Relaxed structures: P4/nmm CuMnAs(110) on P63mc AlN(0001)A

2 cells of CuMnAs(110) on 8 of AlN(0001)A, with [001] along [11-20]; the film is strained by +0.6% and −1.1% in the plane and +0.3% along its normal. The learned potential PET-MAD placed the film on the substrate, for up to three pairs of terminations. DFT then relaxed up to 6 Å on each side of the interface, with the rest of the substrate held and the rest of the film rigid, and the same atoms of each slab alone.

The interface (72 Al, 20 As, 20 Cu, 20 Mn and 72 N atoms), relaxed in r2SCAN+rVV10:
204
Lattice="6.2031 0 0 0 10.7442 0 0 0 48" pbc="T T F"
N 1.55 0.866 6.707
N 3.122 3.594 6.704
N 6.178 3.592 6.707
N 4.652 6.238 6.707
N 0.02 8.966 6.704
N 3.076 8.964 6.707
Al 0.213 1.912 7.24
Al 2.885 1.915 7.239
Al 1.548 4.227 7.239
Al 4.651 4.475 7.154
Al 3.315 7.284 7.24
Al 5.987 7.287 7.239
Al 4.65 9.599 7.239
Al 1.549 9.847 7.154
N 3.123 1.777 9.093
N 6.18 1.777 9.095
N 1.55 4.501 9.093
N 4.652 4.476 9.123
N 0.022 7.149 9.093
N 3.079 7.149 9.095
N 1.55 9.848 9.123
N 4.652 9.873 9.093
Al 1.55 0.866 9.669
Al 4.651 0.894 9.694
Al 3.126 3.595 9.669
Al 6.177 3.595 9.669
Al 4.652 6.238 9.669
Al 1.55 6.266 9.694
Al 0.024 8.967 9.669
Al 3.076 8.967 9.669
N 1.551 0.895 11.566
N 4.652 0.895 11.566
N 0 3.581 11.566
N 3.102 3.581 11.566
N 1.551 6.267 11.566
N 4.652 6.267 11.566
N 0 8.954 11.566
N 3.102 8.954 11.566
Al 0 1.791 12.154
Al 3.102 1.791 12.154
Al 1.551 4.477 12.154
Al 4.652 4.477 12.154
Al 0 7.163 12.154
Al 3.102 7.163 12.154
Al 1.551 9.849 12.154
Al 4.652 9.849 12.154
N 0 1.791 14.052
N 3.102 1.791 14.052
N 1.551 4.477 14.052
N 4.652 4.477 14.052
N 0 7.163 14.052
N 3.102 7.163 14.052
N 1.551 9.849 14.052
N 4.652 9.849 14.052
Al 1.551 0.895 14.64
Al 4.652 0.895 14.64
Al 0 3.581 14.64
Al 3.102 3.581 14.64
Al 1.551 6.267 14.64
Al 4.652 6.267 14.64
Al 0 8.954 14.64
Al 3.102 8.954 14.64
N 1.551 0.895 16.537
N 4.652 0.895 16.537
N 0 3.581 16.537
N 3.102 3.581 16.537
N 1.551 6.267 16.537
N 4.652 6.267 16.537
N 0 8.954 16.537
N 3.102 8.954 16.537
Al 0 1.791 17.126
Al 3.102 1.791 17.126
Al 1.551 4.477 17.126
Al 4.652 4.477 17.126
Al 0 7.163 17.126
Al 3.102 7.163 17.126
Al 1.551 9.849 17.126
Al 4.652 9.849 17.126
N 0 1.791 19.023
N 3.102 1.791 19.023
N 1.551 4.477 19.023
N 4.652 4.477 19.023
N 0 7.163 19.023
N 3.102 7.163 19.023
N 1.551 9.849 19.023
N 4.652 9.849 19.023
Al 1.551 0.895 19.612
Al 4.652 0.895 19.612
Al 0 3.581 19.612
Al 3.102 3.581 19.612
Al 1.551 6.267 19.612
Al 4.652 6.267 19.612
Al 0 8.954 19.612
Al 3.102 8.954 19.612
N 1.551 0.895 21.509
N 4.652 0.895 21.509
N 0 3.581 21.509
N 3.102 3.581 21.509
N 1.551 6.267 21.509
N 4.652 6.267 21.509
N 0 8.954 21.509
N 3.102 8.954 21.509
Al 0 1.791 22.098
Al 3.102 1.791 22.098
Al 1.551 4.477 22.098
Al 4.652 4.477 22.098
Al 0 7.163 22.098
Al 3.102 7.163 22.098
Al 1.551 9.849 22.098
Al 4.652 9.849 22.098
N 0.015 1.797 24.005
N 3.102 1.784 23.987
N 1.555 4.489 24.027
N 4.661 4.464 23.987
N 0.015 7.169 24.005
N 3.102 7.156 23.987
N 4.661 9.836 23.987
N 1.555 9.861 24.027
Al 1.561 0.916 24.611
Al 4.659 0.886 24.554
Al 3.116 3.567 24.558
Al 6.202 3.582 24.602
Al 1.561 6.288 24.611
Al 4.659 6.258 24.554
Al 3.116 8.94 24.558
Al 6.202 8.954 24.602
N 4.666 0.874 26.407
N 4.666 6.246 26.407
N 3.106 3.544 26.457
N 0.018 3.599 26.525
N 3.106 8.916 26.457
N 0.018 8.971 26.525
N 1.581 0.919 26.578
N 1.581 6.291 26.578
Al 1.588 4.474 26.933
Al 1.588 9.846 26.933
Al 3.194 1.772 27.114
Al 6.165 1.787 27.149
Al 4.629 4.481 27.144
Al 3.194 7.145 27.114
Al 6.165 7.159 27.149
Al 4.629 9.853 27.144
N 5.692 1.725 28.893
N 5.692 7.097 28.893
Cu 4.372 0.257 29.325
Cu 4.381 3.154 29.291
Cu 4.372 5.629 29.325
Cu 4.381 8.526 29.291
As 2.732 1.726 30.479
Mn 2.384 4.41 30.548
As 2.732 7.098 30.479
Mn 2.384 9.782 30.548
Mn 0.258 1.737 30.593
Mn 0.258 7.109 30.593
As 6.102 4.407 30.715
As 6.102 9.78 30.715
Cu 4.388 0.41 31.934
Cu 4.383 3.034 31.931
Cu 4.388 5.782 31.934
Cu 4.383 8.406 31.931
Mn 2.318 1.722 33.203
As 2.787 4.409 33.25
Mn 2.318 7.094 33.203
As 2.787 9.781 33.25
As 6.05 1.719 33.269
Mn 0.314 4.404 33.261
As 6.05 7.091 33.269
Mn 0.314 9.776 33.261
Cu 4.411 0.377 34.579
Cu 4.411 3.063 34.579
Cu 4.411 5.749 34.579
Cu 4.411 8.435 34.579
Mn 0.316 1.72 35.918
As 2.773 1.72 35.918
Mn 2.304 4.406 35.918
As 6.049 4.406 35.918
Mn 0.316 7.092 35.918
As 2.773 7.092 35.918
Mn 2.304 9.778 35.918
As 6.049 9.778 35.918
Cu 4.411 0.377 37.257
Cu 4.411 3.063 37.257
Cu 4.411 5.749 37.257
Cu 4.411 8.435 37.257
Mn 2.304 1.72 38.595
As 6.049 1.72 38.595
Mn 0.316 4.406 38.595
As 2.773 4.406 38.595
Mn 2.304 7.092 38.595
As 6.049 7.092 38.595
Mn 0.316 9.778 38.595
As 2.773 9.778 38.595
Cu 4.411 0.377 39.934
Cu 4.411 3.063 39.934
Cu 4.411 5.749 39.934
Cu 4.411 8.435 39.934
Mn 0.316 1.72 41.273
As 2.773 1.72 41.273
Mn 2.304 4.406 41.273
As 6.049 4.406 41.273
Mn 0.316 7.092 41.273
As 2.773 7.092 41.273
Mn 2.304 9.778 41.273
As 6.049 9.778 41.273

The strained slab of P4/nmm CuMnAs(110) alone (20 As, 20 Cu and 20 Mn atoms), relaxed in r2SCAN+rVV10:
60
Lattice="6.2031 0 0 0 10.7442 0 0 0 25.6" pbc="T T F"
Cu 4.418 0.375 7.007
Cu 4.418 3.062 7.007
Cu 4.418 5.747 7.007
Cu 4.418 8.434 7.007
As 2.759 1.719 7.919
As 6.078 4.405 7.921
As 2.759 7.091 7.919
As 6.078 9.777 7.921
Mn 0.264 1.719 8.129
Mn 2.368 4.405 8.129
Mn 0.264 7.091 8.129
Mn 2.368 9.777 8.129
Cu 4.418 0.375 9.528
Cu 4.418 3.06 9.528
Cu 4.418 5.747 9.528
Cu 4.418 8.432 9.528
Mn 2.341 1.717 10.745
Mn 0.293 4.403 10.745
Mn 2.341 7.089 10.745
Mn 0.293 9.775 10.745
As 6.069 1.717 10.793
As 2.768 4.403 10.793
As 6.069 7.089 10.793
As 2.768 9.775 10.793
Cu 4.419 0.373 12.131
Cu 4.419 3.059 12.131
Cu 4.419 5.745 12.131
Cu 4.419 8.431 12.131
Mn 0.323 1.716 13.469
As 2.781 1.716 13.469
Mn 2.312 4.402 13.469
As 6.057 4.402 13.469
Mn 0.323 7.088 13.469
As 2.781 7.088 13.469
Mn 2.312 9.774 13.469
As 6.057 9.774 13.469
Cu 4.419 0.373 14.808
Cu 4.419 3.059 14.808
Cu 4.419 5.745 14.808
Cu 4.419 8.431 14.808
Mn 2.312 1.716 16.147
As 6.057 1.716 16.147
Mn 0.323 4.402 16.147
As 2.781 4.402 16.147
Mn 2.312 7.088 16.147
As 6.057 7.088 16.147
Mn 0.323 9.774 16.147
As 2.781 9.774 16.147
Cu 4.419 0.373 17.486
Cu 4.419 3.059 17.486
Cu 4.419 5.745 17.486
Cu 4.419 8.431 17.486
Mn 0.323 1.716 18.824
As 2.781 1.716 18.824
Mn 2.312 4.402 18.824
As 6.057 4.402 18.824
Mn 0.323 7.088 18.824
As 2.781 7.088 18.824
Mn 2.312 9.774 18.824
As 6.057 9.774 18.824

The interface (72 Al, 20 As, 20 Cu, 20 Mn and 72 N atoms), relaxed in r2SCAN+rVV10:
204
Lattice="6.2031 0 0 0 10.7442 0 0 0 50.4" pbc="T T F"
N 1.55 0.866 7.509
N 3.122 3.594 7.506
N 6.178 3.592 7.509
N 4.652 6.238 7.509
N 0.02 8.966 7.506
N 3.076 8.964 7.509
Al 0.213 1.912 8.042
Al 2.885 1.915 8.041
Al 1.548 4.227 8.041
Al 4.651 4.475 7.956
Al 3.315 7.284 8.042
Al 5.987 7.287 8.041
Al 4.65 9.599 8.041
Al 1.549 9.847 7.956
N 3.123 1.777 9.895
N 6.18 1.777 9.897
N 1.55 4.501 9.895
N 4.652 4.476 9.925
N 0.022 7.149 9.895
N 3.079 7.149 9.897
N 1.55 9.848 9.925
N 4.652 9.873 9.895
Al 1.55 0.866 10.471
Al 4.651 0.894 10.496
Al 3.126 3.595 10.471
Al 6.177 3.595 10.47
Al 4.652 6.238 10.471
Al 1.55 6.266 10.496
Al 0.024 8.967 10.471
Al 3.076 8.967 10.47
N 1.551 0.895 12.367
N 4.652 0.895 12.367
N 0 3.581 12.367
N 3.102 3.581 12.367
N 1.551 6.267 12.367
N 4.652 6.267 12.367
N 0 8.954 12.367
N 3.102 8.954 12.367
Al 0 1.791 12.956
Al 3.102 1.791 12.956
Al 1.551 4.477 12.956
Al 4.652 4.477 12.956
Al 0 7.163 12.956
Al 3.102 7.163 12.956
Al 1.551 9.849 12.956
Al 4.652 9.849 12.956
N 0 1.791 14.853
N 3.102 1.791 14.853
N 1.551 4.477 14.853
N 4.652 4.477 14.853
N 0 7.163 14.853
N 3.102 7.163 14.853
N 1.551 9.849 14.853
N 4.652 9.849 14.853
Al 1.551 0.895 15.442
Al 4.652 0.895 15.442
Al 0 3.581 15.442
Al 3.102 3.581 15.442
Al 1.551 6.267 15.442
Al 4.652 6.267 15.442
Al 0 8.954 15.442
Al 3.102 8.954 15.442
N 1.551 0.895 17.339
N 4.652 0.895 17.339
N 0 3.581 17.339
N 3.102 3.581 17.339
N 1.551 6.267 17.339
N 4.652 6.267 17.339
N 0 8.954 17.339
N 3.102 8.954 17.339
Al 0 1.791 17.928
Al 3.102 1.791 17.928
Al 1.551 4.477 17.928
Al 4.652 4.477 17.928
Al 0 7.163 17.928
Al 3.102 7.163 17.928
Al 1.551 9.849 17.928
Al 4.652 9.849 17.928
N 0 1.791 19.825
N 3.102 1.791 19.825
N 1.551 4.477 19.825
N 4.652 4.477 19.825
N 0 7.163 19.825
N 3.102 7.163 19.825
N 1.551 9.849 19.825
N 4.652 9.849 19.825
Al 1.551 0.895 20.414
Al 4.652 0.895 20.414
Al 0 3.581 20.414
Al 3.102 3.581 20.414
Al 1.551 6.267 20.414
Al 4.652 6.267 20.414
Al 0 8.954 20.414
Al 3.102 8.954 20.414
N 1.551 0.895 22.311
N 4.652 0.895 22.311
N 0 3.581 22.311
N 3.102 3.581 22.311
N 1.551 6.267 22.311
N 4.652 6.267 22.311
N 0 8.954 22.311
N 3.102 8.954 22.311
Al 0 1.791 22.9
Al 3.102 1.791 22.9
Al 1.551 4.477 22.9
Al 4.652 4.477 22.9
Al 0 7.163 22.9
Al 3.102 7.163 22.9
Al 1.551 9.849 22.9
Al 4.652 9.849 22.9
N 3.102 1.762 24.787
N 6.182 1.801 24.836
N 1.535 4.471 24.776
N 4.65 4.484 24.763
N 0.014 7.178 24.808
N 3.091 7.17 24.79
N 1.543 9.83 24.809
N 4.626 9.86 24.88
Al 3.094 3.571 25.325
Al 4.643 6.267 25.317
Al 1.541 0.89 25.371
Al 6.188 3.616 25.445
Al 1.568 6.234 25.387
Al 3.072 8.924 25.445
Al 6.193 8.967 25.379
Al 4.639 0.93 25.487
N 3.121 3.541 27.137
N 1.528 0.826 27.232
N 4.677 6.315 27.174
N 6.134 3.694 27.339
N 1.546 6.239 27.281
N 3.042 8.879 27.433
N 6.169 8.944 27.363
N 4.636 0.925 27.532
Al 0.014 7.114 27.6
Al 4.52 4.543 27.837
Al 2.939 1.896 27.949
Al 4.596 9.823 27.85
Al 1.502 9.864 27.888
Al 0.127 1.93 27.976
Al 3.129 6.935 28.015
Al 1.688 4.386 28.111
N 1.532 2.636 29.111
N 3.265 5.309 29.098
As 4.056 8.174 30.567
As 0.981 10.515 30.554
As 4.094 2.559 30.724
As 0.8 5.449 30.711
Mn 1.575 2.56 30.917
Mn 3.336 5.288 30.907
Mn 1.571 7.974 31.037
Mn 3.437 10.707 31.008
Cu 5.645 1.218 32.054
Cu 5.57 3.989 32.082
Cu 5.468 6.743 32.085
Cu 5.607 9.353 32.091
Mn 3.508 2.619 33.346
Mn 1.4 5.326 33.341
Mn 3.489 8.025 33.36
Mn 1.458 10.663 33.378
As 1.008 2.599 33.465
As 3.899 5.331 33.473
As 0.99 8.007 33.544
As 3.955 10.681 33.524
Cu 5.577 1.293 34.803
Cu 5.56 3.967 34.77
Cu 5.544 6.643 34.797
Cu 5.561 9.343 34.819
Mn 1.467 2.625 36.132
As 3.925 2.625 36.132
As 0.998 5.311 36.132
Mn 3.456 5.311 36.132
Mn 1.467 7.997 36.132
As 3.925 7.997 36.132
As 0.998 10.683 36.132
Mn 3.456 10.683 36.132
Cu 5.563 1.282 37.47
Cu 5.563 3.968 37.47
Cu 5.563 6.654 37.47
Cu 5.563 9.34 37.47
As 0.998 2.625 38.809
Mn 3.456 2.625 38.809
Mn 1.467 5.311 38.809
As 3.925 5.311 38.809
As 0.998 7.997 38.809
Mn 3.456 7.997 38.809
Mn 1.467 10.683 38.809
As 3.925 10.683 38.809
Cu 5.563 1.282 40.148
Cu 5.563 3.968 40.148
Cu 5.563 6.654 40.148
Cu 5.563 9.34 40.148
Mn 1.467 2.625 41.487
As 3.925 2.625 41.487
As 0.998 5.311 41.487
Mn 3.456 5.311 41.487
Mn 1.467 7.997 41.487
As 3.925 7.997 41.487
As 0.998 10.683 41.487
Mn 3.456 10.683 41.487
Cu 5.563 1.282 42.825
Cu 5.563 3.968 42.825
Cu 5.563 6.654 42.825
Cu 5.563 9.34 42.825

The strained slab of P4/nmm CuMnAs(110) alone (20 As, 20 Cu and 20 Mn atoms), relaxed in r2SCAN+rVV10:
60
Lattice="6.2031 0 0 0 10.7442 0 0 0 25.6" pbc="T T F"
As 3.944 2.632 6.745
As 0.927 5.318 6.745
As 3.944 8.004 6.745
As 0.927 10.69 6.745
Mn 1.467 2.632 6.939
Mn 3.404 5.318 6.94
Mn 1.467 8.004 6.939
Mn 3.404 10.69 6.94
Cu 5.537 1.289 8.062
Cu 5.537 3.975 8.061
Cu 5.537 6.661 8.062
Cu 5.537 9.347 8.061
Mn 3.453 2.631 9.358
Mn 1.418 5.317 9.358
Mn 3.453 8.003 9.358
Mn 1.418 10.689 9.358
As 0.953 2.631 9.527
As 3.918 5.317 9.527
As 0.953 8.003 9.527
As 3.918 10.689 9.527
Cu 5.537 1.287 10.806
Cu 5.537 3.973 10.806
Cu 5.537 6.659 10.806
Cu 5.537 9.345 10.806
Mn 1.441 2.628 12.131
As 3.899 2.628 12.131
As 0.972 5.314 12.131
Mn 3.43 5.314 12.131
Mn 1.441 8.001 12.131
As 3.899 8.001 12.131
As 0.972 10.687 12.131
Mn 3.43 10.687 12.131
Cu 5.537 1.285 13.469
Cu 5.537 3.971 13.469
Cu 5.537 6.658 13.469
Cu 5.537 9.344 13.469
As 0.972 2.628 14.808
Mn 3.43 2.628 14.808
Mn 1.441 5.314 14.808
As 3.899 5.314 14.808
As 0.972 8.001 14.808
Mn 3.43 8.001 14.808
Mn 1.441 10.687 14.808
As 3.899 10.687 14.808
Cu 5.537 1.285 16.147
Cu 5.537 3.971 16.147
Cu 5.537 6.658 16.147
Cu 5.537 9.344 16.147
Mn 1.441 2.628 17.486
As 3.899 2.628 17.486
As 0.972 5.314 17.486
Mn 3.43 5.314 17.486
Mn 1.441 8.001 17.486
As 3.899 8.001 17.486
As 0.972 10.687 17.486
Mn 3.43 10.687 17.486
Cu 5.537 1.285 18.824
Cu 5.537 3.971 18.824
Cu 5.537 6.658 18.824
Cu 5.537 9.344 18.824

The interface (72 Al, 20 As, 20 Cu, 20 Mn and 72 N atoms), relaxed in r2SCAN+rVV10:
204
Lattice="6.2031 0 0 0 10.7442 0 0 0 48" pbc="T T F"
Al 4.652 2.683 6.645
Al 1.55 8.056 6.645
N 4.652 1.018 7.486
N 3.21 3.516 7.488
N 6.093 3.517 7.489
N 1.55 6.39 7.486
N 0.108 8.888 7.488
N 2.991 8.889 7.489
N 1.548 0.893 7.73
N 4.65 6.265 7.73
Al 1.549 4.474 7.888
Al 4.651 9.846 7.888
Al 0.085 1.739 8.246
Al 3.015 1.738 8.246
Al 4.651 4.575 8.246
Al 3.187 7.111 8.246
Al 6.117 7.11 8.246
Al 1.55 9.947 8.246
N 1.549 4.475 9.903
N 4.651 9.847 9.903
N 3.11 1.794 10.11
N 6.194 1.795 10.11
N 4.651 4.465 10.11
N 0.009 7.166 10.11
N 3.092 7.167 10.11
N 1.549 9.837 10.11
Al 4.651 0.88 10.646
Al 0.01 3.589 10.646
Al 3.088 3.586 10.644
Al 1.55 6.252 10.646
Al 3.112 8.961 10.646
Al 6.19 8.958 10.644
Al 1.55 0.893 10.663
Al 4.652 6.265 10.663
N 1.551 0.895 12.54
N 4.652 0.895 12.54
N 0 3.581 12.54
N 3.102 3.581 12.54
N 1.551 6.267 12.54
N 4.652 6.267 12.54
N 0 8.954 12.54
N 3.102 8.954 12.54
Al 0 1.791 13.128
Al 3.102 1.791 13.128
Al 1.551 4.477 13.128
Al 4.652 4.477 13.128
Al 0 7.163 13.128
Al 3.102 7.163 13.128
Al 1.551 9.849 13.128
Al 4.652 9.849 13.128
N 0 1.791 15.026
N 3.102 1.791 15.026
N 1.551 4.477 15.026
N 4.652 4.477 15.026
N 0 7.163 15.026
N 3.102 7.163 15.026
N 1.551 9.849 15.026
N 4.652 9.849 15.026
Al 1.551 0.895 15.614
Al 4.652 0.895 15.614
Al 0 3.581 15.614
Al 3.102 3.581 15.614
Al 1.551 6.267 15.614
Al 4.652 6.267 15.614
Al 0 8.954 15.614
Al 3.102 8.954 15.614
N 1.551 0.895 17.512
N 4.652 0.895 17.512
N 0 3.581 17.512
N 3.102 3.581 17.512
N 1.551 6.267 17.512
N 4.652 6.267 17.512
N 0 8.954 17.512
N 3.102 8.954 17.512
Al 0 1.791 18.1
Al 3.102 1.791 18.1
Al 1.551 4.477 18.1
Al 4.652 4.477 18.1
Al 0 7.163 18.1
Al 3.102 7.163 18.1
Al 1.551 9.849 18.1
Al 4.652 9.849 18.1
N 0 1.791 19.997
N 3.102 1.791 19.997
N 1.551 4.477 19.997
N 4.652 4.477 19.997
N 0 7.163 19.997
N 3.102 7.163 19.997
N 1.551 9.849 19.997
N 4.652 9.849 19.997
Al 1.551 0.895 20.586
Al 4.652 0.895 20.586
Al 0 3.581 20.586
Al 3.102 3.581 20.586
Al 1.551 6.267 20.586
Al 4.652 6.267 20.586
Al 0 8.954 20.586
Al 3.102 8.954 20.586
N 1.551 0.895 22.483
N 4.652 0.895 22.483
N 0 3.581 22.483
N 3.102 3.581 22.483
N 1.551 6.267 22.483
N 4.652 6.267 22.483
N 0 8.954 22.483
N 3.102 8.954 22.483
Al 3.107 1.792 23.069
Al 6.197 1.787 23.073
Al 1.556 4.475 23.072
Al 4.651 4.471 23.066
Al 0.001 7.166 23.087
Al 3.096 7.158 23.066
Al 1.553 9.843 23.084
Al 4.66 9.849 23.067
N 4.687 9.834 24.934
N 3.105 1.783 24.961
N 6.197 1.769 24.973
N 1.568 4.459 24.958
N 4.66 4.455 24.957
N 3.088 7.124 24.954
N 6.196 7.153 25.004
N 1.581 9.84 24.997
Al 1.559 0.901 25.481
Al 0.022 3.575 25.545
Al 4.632 6.237 25.506
Al 4.634 0.842 25.604
Al 3.11 3.568 25.584
Al 1.545 6.226 25.585
Al 3.182 8.919 25.557
Al 6.2 8.97 25.625
N 4.623 0.932 27.443
N 0.014 3.541 27.409
N 4.611 6.219 27.433
N 3.202 8.865 27.381
N 1.564 0.91 27.455
N 3.23 3.525 27.475
N 1.517 6.269 27.498
N 0.188 8.916 27.479
Al 1.739 9.811 27.667
Al 6.143 1.774 27.759
Al 6.134 7.179 27.803
Al 4.733 4.439 27.924
Al 3.078 7.172 27.895
Al 3.149 1.78 27.954
Cu 1.663 4.385 28.188
Cu 0.754 8.689 29.585
Cu 1.125 0.524 29.672
Cu 1.052 6.133 29.701
As 2.773 2.001 30.632
As 5.661 4.578 30.573
As 2.793 7.409 30.646
Mn 3.148 9.99 30.612
Mn 3.127 4.645 30.652
Mn 5.269 1.957 30.829
As 5.602 10.115 30.828
Mn 5.231 7.255 30.883
Cu 1.14 3.319 31.997
Cu 1.126 8.715 32.116
Cu 1.175 0.661 32.172
Cu 1.184 6.006 32.153
Mn 3.249 1.961 33.347
Mn 5.263 4.659 33.315
As 5.724 2.012 33.446
As 2.782 4.633 33.389
Mn 3.249 7.345 33.365
As 5.722 7.332 33.444
As 2.795 10.021 33.417
Mn 5.272 10.061 33.425
Cu 1.169 0.629 34.745
Cu 1.169 3.315 34.745
Cu 1.169 6.001 34.745
Cu 1.169 8.687 34.745
As 2.807 1.972 36.084
Mn 5.265 1.972 36.084
Mn 3.276 4.658 36.084
As 5.734 4.658 36.084
As 2.807 7.344 36.084
Mn 5.265 7.344 36.084
Mn 3.276 10.03 36.084
As 5.734 10.03 36.084
Cu 1.169 0.629 37.422
Cu 1.169 3.315 37.422
Cu 1.169 6.001 37.422
Cu 1.169 8.687 37.422
Mn 3.276 1.972 38.761
As 5.734 1.972 38.761
As 2.807 4.658 38.761
Mn 5.265 4.658 38.761
Mn 3.276 7.344 38.761
As 5.734 7.344 38.761
As 2.807 10.03 38.761
Mn 5.265 10.03 38.761
Cu 1.169 0.629 40.1
Cu 1.169 3.315 40.1
Cu 1.169 6.001 40.1
Cu 1.169 8.687 40.1
As 2.807 1.972 41.439
Mn 5.265 1.972 41.439
Mn 3.276 4.658 41.439
As 5.734 4.658 41.439
As 2.807 7.344 41.439
Mn 5.265 7.344 41.439
Mn 3.276 10.03 41.439
As 5.734 10.03 41.439
